Relaxed surfaces of Li6Ca3Sn5 (Immm)

Miller indices refer to the conventional cell with roughly a = 4.7 Å, b = 10.0 Å, c = 13.7 Å. A slab's termination, or an adsorbate's site, needn't be the most stable one. Unless it was free, the lattice is the bulk crystal's, which may come from another functional.

A (001) slab (6 Ca, 12 Li and 10 Sn atoms), relaxed in RPBE with the first 18 atoms held:
28
Lattice="4.7875 0 0 0 10.442 0 0 0 29.6767" pbc="T T F"
Ca 2.394 0 11.438
Li 0 3.492 11.438
Sn 2.394 5.221 11.438
Li 0 6.95 11.438
Li 2.394 2.973 13.335
Li 2.394 7.469 13.335
Sn 0 1.451 13.418
Sn 0 8.991 13.418
Ca 0 5.221 14.312
Ca 2.394 0 15.365
Li 0 2.248 16.342
Sn 2.394 3.77 16.259
Sn 2.394 6.672 16.259
Li 0 8.194 16.342
Sn 0 0 18.239
Li 2.394 1.729 18.239
Ca 0 5.221 18.239
Li 2.394 8.713 18.239
Ca 2.394 0 7.745
Sn 0 1.47 9.33
Sn 0 8.972 9.33
Li 2.394 3.073 9.611
Li 2.394 7.369 9.611
Li 0 2.148 20.066
Li 0 8.294 20.066
Sn 2.394 3.751 20.347
Sn 2.394 6.691 20.347
Ca 0 5.221 21.932

A (001) slab with N added as an adsorbate (12 Ca, 24 Li, 1 N and 20 Sn atoms), relaxed in RPBE with the first 46 atoms held:
57
Lattice="9.575 0 0 0 10.442 0 0 0 29.6767" pbc="T T F"
Ca 2.394 0 6.495
Ca 7.181 0 6.495
Sn 0 1.47 8.08
Sn 4.788 1.47 8.08
Sn 0 8.972 8.08
Sn 4.788 8.972 8.08
Li 2.394 3.073 8.361
Li 7.181 3.073 8.361
Li 2.394 7.369 8.361
Li 7.181 7.369 8.361
Ca 2.394 0 10.188
Ca 7.181 0 10.188
Li 0 3.492 10.188
Li 4.788 3.492 10.188
Sn 2.394 5.221 10.188
Sn 7.181 5.221 10.188
Li 0 6.95 10.188
Li 4.788 6.95 10.188
Li 2.394 2.973 12.085
Li 7.181 2.973 12.085
Li 2.394 7.469 12.085
Li 7.181 7.469 12.085
Sn 0 1.451 12.168
Sn 4.788 1.451 12.168
Sn 0 8.991 12.168
Sn 4.788 8.991 12.168
Ca 0 5.221 13.062
Ca 4.788 5.221 13.062
Ca 2.394 0 14.115
Ca 7.181 0 14.115
Sn 2.394 3.77 15.009
Sn 7.181 3.77 15.009
Sn 2.394 6.672 15.009
Sn 7.181 6.672 15.009
Li 0 2.248 15.092
Li 4.788 2.248 15.092
Li 0 8.194 15.092
Li 4.788 8.194 15.092
Sn 0 0 16.989
Sn 4.788 0 16.989
Li 2.394 1.729 16.989
Li 7.181 1.729 16.989
Ca 0 5.221 16.989
Ca 4.788 5.221 16.989
Li 2.394 8.713 16.989
Li 7.181 8.713 16.989
Li 4.823 2.141 18.828
Li 9.539 2.141 18.827
Li 4.824 8.302 18.828
Li 9.538 8.302 18.828
Sn 2.394 3.786 19.048
Sn 2.393 6.658 19.049
Sn 7.181 3.771 19.161
Sn 7.181 6.671 19.16
Ca 0.142 5.22 20.817
Ca 4.645 5.221 20.817
N 2.394 5.223 20.853

A (001) slab with N added as an adsorbate (12 Ca, 24 Li, 1 N and 20 Sn atoms), relaxed in RPBE with the first 46 atoms held:
57
Lattice="9.575 0 0 0 10.442 0 0 0 29.6767" pbc="T T F"
Ca 2.394 0 6.495
Ca 7.181 0 6.495
Sn 0 1.47 8.08
Sn 4.788 1.47 8.08
Sn 0 8.972 8.08
Sn 4.788 8.972 8.08
Li 2.394 3.073 8.361
Li 7.181 3.073 8.361
Li 2.394 7.369 8.361
Li 7.181 7.369 8.361
Ca 2.394 0 10.188
Ca 7.181 0 10.188
Li 0 3.492 10.188
Li 4.788 3.492 10.188
Sn 2.394 5.221 10.188
Sn 7.181 5.221 10.188
Li 0 6.95 10.188
Li 4.788 6.95 10.188
Li 2.394 2.973 12.085
Li 7.181 2.973 12.085
Li 2.394 7.469 12.085
Li 7.181 7.469 12.085
Sn 0 1.451 12.168
Sn 4.788 1.451 12.168
Sn 0 8.991 12.168
Sn 4.788 8.991 12.168
Ca 0 5.221 13.062
Ca 4.788 5.221 13.062
Ca 2.394 0 14.115
Ca 7.181 0 14.115
Sn 2.394 3.77 15.009
Sn 7.181 3.77 15.009
Sn 2.394 6.672 15.009
Sn 7.181 6.672 15.009
Li 0 2.248 15.092
Li 4.788 2.248 15.092
Li 0 8.194 15.092
Li 4.788 8.194 15.092
Sn 0 0 16.989
Sn 4.788 0 16.989
Li 2.394 1.729 16.989
Li 7.181 1.729 16.989
Ca 0 5.221 16.989
Ca 4.788 5.221 16.989
Li 2.394 8.713 16.989
Li 7.181 8.713 16.989
Li 0.001 2.162 18.742
Li 9.572 8.414 18.826
Li 4.786 2.09 18.863
Li 4.782 8.403 18.921
Sn 7.261 6.618 19.048
Sn 2.465 3.668 19.125
Sn 7.111 3.659 19.144
N 9.571 6.521 19.099
Sn 2.312 6.626 19.053
Ca 0.002 4.977 20.678
Ca 4.784 5.07 20.739

A (001) slab with H added as an adsorbate (12 Ca, 1 H, 24 Li and 20 Sn atoms), relaxed in RPBE with the first 46 atoms held:
57
Lattice="9.575 0 0 0 10.442 0 0 0 29.6767" pbc="T T F"
Ca 2.394 0 6.495
Ca 7.181 0 6.495
Sn 0 1.47 8.08
Sn 4.788 1.47 8.08
Sn 0 8.972 8.08
Sn 4.788 8.972 8.08
Li 2.394 3.073 8.361
Li 7.181 3.073 8.361
Li 2.394 7.369 8.361
Li 7.181 7.369 8.361
Ca 2.394 0 10.188
Ca 7.181 0 10.188
Li 0 3.492 10.188
Li 4.788 3.492 10.188
Sn 2.394 5.221 10.188
Sn 7.181 5.221 10.188
Li 0 6.95 10.188
Li 4.788 6.95 10.188
Li 2.394 2.973 12.085
Li 7.181 2.973 12.085
Li 2.394 7.469 12.085
Li 7.181 7.469 12.085
Sn 0 1.451 12.168
Sn 4.788 1.451 12.168
Sn 0 8.991 12.168
Sn 4.788 8.991 12.168
Ca 0 5.221 13.062
Ca 4.788 5.221 13.062
Ca 2.394 0 14.115
Ca 7.181 0 14.115
Sn 2.394 3.77 15.009
Sn 7.181 3.77 15.009
Sn 2.394 6.672 15.009
Sn 7.181 6.672 15.009
Li 0 2.248 15.092
Li 4.788 2.248 15.092
Li 0 8.194 15.092
Li 4.788 8.194 15.092
Sn 0 0 16.989
Sn 4.788 0 16.989
Li 2.394 1.729 16.989
Li 7.181 1.729 16.989
Ca 0 5.221 16.989
Ca 4.788 5.221 16.989
Li 2.394 8.713 16.989
Li 7.181 8.713 16.989
Sn 2.394 3.749 18.71
Sn 2.394 6.696 18.711
Li 4.82 2.141 18.842
Li 9.544 2.139 18.843
Li 4.821 8.302 18.841
Li 9.542 8.303 18.841
Sn 7.184 3.797 19.337
Sn 7.182 6.651 19.345
Ca 0.424 5.22 20.817
Ca 4.365 5.22 20.817
H 2.394 5.217 21.981

A (001) slab with H added as an adsorbate (12 Ca, 1 H, 24 Li and 20 Sn atoms), relaxed in RPBE with the first 46 atoms held:
57
Lattice="9.575 0 0 0 10.442 0 0 0 29.6767" pbc="T T F"
Ca 2.394 0 6.495
Ca 7.181 0 6.495
Sn 0 1.47 8.08
Sn 4.788 1.47 8.08
Sn 0 8.972 8.08
Sn 4.788 8.972 8.08
Li 2.394 3.073 8.361
Li 7.181 3.073 8.361
Li 2.394 7.369 8.361
Li 7.181 7.369 8.361
Ca 2.394 0 10.188
Ca 7.181 0 10.188
Li 0 3.492 10.188
Li 4.788 3.492 10.188
Sn 2.394 5.221 10.188
Sn 7.181 5.221 10.188
Li 0 6.95 10.188
Li 4.788 6.95 10.188
Li 2.394 2.973 12.085
Li 7.181 2.973 12.085
Li 2.394 7.469 12.085
Li 7.181 7.469 12.085
Sn 0 1.451 12.168
Sn 4.788 1.451 12.168
Sn 0 8.991 12.168
Sn 4.788 8.991 12.168
Ca 0 5.221 13.062
Ca 4.788 5.221 13.062
Ca 2.394 0 14.115
Ca 7.181 0 14.115
Sn 2.394 3.77 15.009
Sn 7.181 3.77 15.009
Sn 2.394 6.672 15.009
Sn 7.181 6.672 15.009
Li 0 2.248 15.092
Li 4.788 2.248 15.092
Li 0 8.194 15.092
Li 4.788 8.194 15.092
Sn 0 0 16.989
Sn 4.788 0 16.989
Li 2.394 1.729 16.989
Li 7.181 1.729 16.989
Ca 0 5.221 16.989
Ca 4.788 5.221 16.989
Li 2.394 8.713 16.989
Li 7.181 8.713 16.989
H 0.004 0.002 18.834
Li 4.787 2.171 18.803
Li 4.788 8.273 18.804
Li 0 2.156 18.874
Li 0 8.29 18.878
Sn 2.393 3.751 19.085
Sn 7.183 3.751 19.084
Sn 2.39 6.695 19.084
Sn 7.183 6.695 19.082
Ca -0.001 5.223 20.66
Ca 4.788 5.224 20.651

A (001) slab with H added as an adsorbate (12 Ca, 1 H, 24 Li and 20 Sn atoms), relaxed in RPBE with the first 46 atoms held:
57
Lattice="9.575 0 0 0 10.442 0 0 0 29.6767" pbc="T T F"
Ca 2.394 0 6.495
Ca 7.181 0 6.495
Sn 0 1.47 8.08
Sn 4.788 1.47 8.08
Sn 0 8.972 8.08
Sn 4.788 8.972 8.08
Li 2.394 3.073 8.361
Li 7.181 3.073 8.361
Li 2.394 7.369 8.361
Li 7.181 7.369 8.361
Ca 2.394 0 10.188
Ca 7.181 0 10.188
Li 0 3.492 10.188
Li 4.788 3.492 10.188
Sn 2.394 5.221 10.188
Sn 7.181 5.221 10.188
Li 0 6.95 10.188
Li 4.788 6.95 10.188
Li 2.394 2.973 12.085
Li 7.181 2.973 12.085
Li 2.394 7.469 12.085
Li 7.181 7.469 12.085
Sn 0 1.451 12.168
Sn 4.788 1.451 12.168
Sn 0 8.991 12.168
Sn 4.788 8.991 12.168
Ca 0 5.221 13.062
Ca 4.788 5.221 13.062
Ca 2.394 0 14.115
Ca 7.181 0 14.115
Sn 2.394 3.77 15.009
Sn 7.181 3.77 15.009
Sn 2.394 6.672 15.009
Sn 7.181 6.672 15.009
Li 0 2.248 15.092
Li 4.788 2.248 15.092
Li 0 8.194 15.092
Li 4.788 8.194 15.092
Sn 0 0 16.989
Sn 4.788 0 16.989
Li 2.394 1.729 16.989
Li 7.181 1.729 16.989
Ca 0 5.221 16.989
Ca 4.788 5.221 16.989
Li 2.394 8.713 16.989
Li 7.181 8.713 16.989
Li 4.822 2.149 18.818
Li 9.541 2.149 18.818
Li 4.831 8.287 18.777
Li 9.532 8.287 18.777
Sn 2.394 3.668 18.973
Sn 2.394 6.705 18.97
Sn 7.181 3.766 19.103
Sn 7.181 6.7 19.197
Ca 0.092 5.206 20.629
Ca 4.695 5.206 20.629
H 2.394 6.291 20.897

A (001) slab with OH added as an adsorbate (12 Ca, 1 H, 24 Li, 1 O and 20 Sn atoms), relaxed in RPBE with the first 46 atoms held:
58
Lattice="9.575 0 0 0 10.442 0 0 0 29.6767" pbc="T T F"
Ca 2.394 0 6.495
Ca 7.181 0 6.495
Sn 0 1.47 8.08
Sn 4.788 1.47 8.08
Sn 0 8.972 8.08
Sn 4.788 8.972 8.08
Li 2.394 3.073 8.361
Li 7.181 3.073 8.361
Li 2.394 7.369 8.361
Li 7.181 7.369 8.361
Ca 2.394 0 10.188
Ca 7.181 0 10.188
Li 0 3.492 10.188
Li 4.788 3.492 10.188
Sn 2.394 5.221 10.188
Sn 7.181 5.221 10.188
Li 0 6.95 10.188
Li 4.788 6.95 10.188
Li 2.394 2.973 12.085
Li 7.181 2.973 12.085
Li 2.394 7.469 12.085
Li 7.181 7.469 12.085
Sn 0 1.451 12.168
Sn 4.788 1.451 12.168
Sn 0 8.991 12.168
Sn 4.788 8.991 12.168
Ca 0 5.221 13.062
Ca 4.788 5.221 13.062
Ca 2.394 0 14.115
Ca 7.181 0 14.115
Sn 2.394 3.77 15.009
Sn 7.181 3.77 15.009
Sn 2.394 6.672 15.009
Sn 7.181 6.672 15.009
Li 0 2.248 15.092
Li 4.788 2.248 15.092
Li 0 8.194 15.092
Li 4.788 8.194 15.092
Sn 0 0 16.989
Sn 4.788 0 16.989
Li 2.394 1.729 16.989
Li 7.181 1.729 16.989
Ca 0 5.221 16.989
Ca 4.788 5.221 16.989
Li 2.394 8.713 16.989
Li 7.181 8.713 16.989
Sn 2.392 3.758 18.726
Sn 2.393 6.69 18.739
Li 4.814 2.129 18.871
Li 9.547 2.125 18.874
Li 4.811 8.321 18.876
Li 9.553 8.326 18.882
Sn 7.181 3.807 19.366
Sn 7.185 6.652 19.356
Ca 0.492 5.226 20.901
Ca 4.297 5.223 20.898
O 2.396 5.201 22.194
H 2.396 5.144 23.163

A (001) slab with OH added as an adsorbate (12 Ca, 1 H, 24 Li, 1 O and 20 Sn atoms), relaxed in RPBE with the first 46 atoms held:
58
Lattice="9.575 0 0 0 10.442 0 0 0 29.6767" pbc="T T F"
Ca 2.394 0 6.495
Ca 7.181 0 6.495
Sn 0 1.47 8.08
Sn 4.788 1.47 8.08
Sn 0 8.972 8.08
Sn 4.788 8.972 8.08
Li 2.394 3.073 8.361
Li 7.181 3.073 8.361
Li 2.394 7.369 8.361
Li 7.181 7.369 8.361
Ca 2.394 0 10.188
Ca 7.181 0 10.188
Li 0 3.492 10.188
Li 4.788 3.492 10.188
Sn 2.394 5.221 10.188
Sn 7.181 5.221 10.188
Li 0 6.95 10.188
Li 4.788 6.95 10.188
Li 2.394 2.973 12.085
Li 7.181 2.973 12.085
Li 2.394 7.469 12.085
Li 7.181 7.469 12.085
Sn 0 1.451 12.168
Sn 4.788 1.451 12.168
Sn 0 8.991 12.168
Sn 4.788 8.991 12.168
Ca 0 5.221 13.062
Ca 4.788 5.221 13.062
Ca 2.394 0 14.115
Ca 7.181 0 14.115
Sn 2.394 3.77 15.009
Sn 7.181 3.77 15.009
Sn 2.394 6.672 15.009
Sn 7.181 6.672 15.009
Li 0 2.248 15.092
Li 4.788 2.248 15.092
Li 0 8.194 15.092
Li 4.788 8.194 15.092
Sn 0 0 16.989
Sn 4.788 0 16.989
Li 2.394 1.729 16.989
Li 7.181 1.729 16.989
Ca 0 5.221 16.989
Ca 4.788 5.221 16.989
Li 2.394 8.713 16.989
Li 7.181 8.713 16.989
Li 0 2.128 18.844
Li 0 8.315 18.845
Li 4.788 2.116 18.865
Li 4.788 8.325 18.864
Sn 2.397 3.781 19.024
Sn 7.178 3.781 19.024
Sn 2.397 6.659 19.021
Sn 7.178 6.659 19.021
Ca 4.788 5.221 20.694
Ca 0 5.221 21.059
O 0 5.245 23.079
H 0 5.253 24.042

A (001) slab (12 Ca, 24 Li and 20 Sn atoms), relaxed in RPBE with the first 46 atoms held:
56
Lattice="9.575 0 0 0 10.442 0 0 0 29.6767" pbc="T T F"
Ca 2.394 0 6.495
Ca 7.181 0 6.495
Sn 0 1.47 8.08
Sn 4.788 1.47 8.08
Sn 0 8.972 8.08
Sn 4.788 8.972 8.08
Li 2.394 3.073 8.361
Li 7.181 3.073 8.361
Li 2.394 7.369 8.361
Li 7.181 7.369 8.361
Ca 2.394 0 10.188
Ca 7.181 0 10.188
Li 0 3.492 10.188
Li 4.788 3.492 10.188
Sn 2.394 5.221 10.188
Sn 7.181 5.221 10.188
Li 0 6.95 10.188
Li 4.788 6.95 10.188
Li 2.394 2.973 12.085
Li 7.181 2.973 12.085
Li 2.394 7.469 12.085
Li 7.181 7.469 12.085
Sn 0 1.451 12.168
Sn 4.788 1.451 12.168
Sn 0 8.991 12.168
Sn 4.788 8.991 12.168
Ca 0 5.221 13.062
Ca 4.788 5.221 13.062
Ca 2.394 0 14.115
Ca 7.181 0 14.115
Sn 2.394 3.77 15.009
Sn 7.181 3.77 15.009
Sn 2.394 6.672 15.009
Sn 7.181 6.672 15.009
Li 0 2.248 15.092
Li 4.788 2.248 15.092
Li 0 8.194 15.092
Li 4.788 8.194 15.092
Sn 0 0 16.989
Sn 4.788 0 16.989
Li 2.394 1.729 16.989
Li 7.181 1.729 16.989
Ca 0 5.221 16.989
Ca 4.788 5.221 16.989
Li 2.394 8.713 16.989
Li 7.181 8.713 16.989
Li 4.792 2.144 18.836
Li 9.571 2.142 18.839
Li 4.791 8.296 18.834
Li 9.572 8.296 18.835
Sn 2.395 3.743 19.077
Sn 7.181 3.75 19.117
Sn 2.395 6.696 19.075
Sn 7.18 6.692 19.12
Ca 0.019 5.221 20.666
Ca 4.769 5.219 20.669
